Relaxed crystal structures

MgSc4HfN6 (C2/m), relaxed in r2SCAN:
{"group": "C2/m", "cell": {"a": 5.512, "b": 9.507, "c": 5.504, "beta": 109.82}, "sites": [["Mg", "2a", 0, 0, 0], ["Hf", "2d", 0, 0.5, 0.5], ["Sc", "4g", 0, 0.3315, 0], ["Sc", "4h", 0, 0.1655, 0.5], ["N", "4i", 0.2577, 0, 0.7419], ["N", "8j", 0.2563, 0.1669, 0.2535]]}

MgAl2HfN4 (R-3m), relaxed in r2SCAN:
{"group": "R-3m", "cell": {"a": 3.142, "c": 30.986}, "sites": [["Hf", "3a", 0, 0, 0], ["Mg", "3b", 0, 0, 0.5], ["Al", "6c", 0, 0, 0.2384], ["N", "6c", 0, 0, 0.2959], ["N", "6c", 0, 0, 0.1215]]}

Li2MgHf2N4 (R-3m), relaxed in r2SCAN:
{"group": "R-3m", "cell": {"a": 3.209, "c": 31.644}, "sites": [["Mg", "3a", 0, 0, 0], ["Hf", "6c", 0, 0, 0.4138], ["Li", "6c", 0, 0, 0.1869], ["N", "6c", 0, 0, 0.2909], ["N", "6c", 0, 0, 0.1187]]}

Li2MgHf2N4 (R-3m), relaxed in r2SCANh:
{"group": "R-3m", "cell": {"a": 3.208, "c": 31.599}, "sites": [["Mg", "3a", 0, 0, 0], ["Hf", "6c", 0, 0, 0.4139], ["Li", "6c", 0, 0, 0.1868], ["N", "6c", 0, 0, 0.2907], ["N", "6c", 0, 0, 0.1188]]}

Li2MgHf2N4 (Pm), relaxed in r2SCAN:
{"group": "Pm", "cell": {"a": 5.661, "b": 3.225, "c": 5.433, "beta": 91.56}, "sites": [["Hf", "1a", 0, 0, 0.005], ["Hf", "1b", 0.4959, 0.5, -0.0298], ["N", "1a", 0.3372, 0, 0.1836], ["N", "1b", 0.8218, 0.5, 0.1929], ["N", "1a", 0.6424, 0, 0.7393], ["N", "1b", 0.1495, 0.5, 0.7594], ["Mg", "1a", 0.2779, 0, 0.5485], ["Li", "1b", 0.8344, 0.5, 0.5878], ["Li", "1a", 0.6629, 0, 0.3556]]}

Li2MgHf2N4 (P63/mmc), relaxed in r2SCAN:
{"group": "P6_3/mmc", "cell": {"a": 3.205, "c": 21.351}, "sites": [["Mg", "2d", "1/3", "2/3", 0.75], ["Hf", "4e", 0, 0, 0.1279], ["Li", "4f", "1/3", "2/3", 0.03], ["N", "4f", "1/3", "2/3", 0.1839], ["N", "4f", "1/3", "2/3", 0.9289]]}
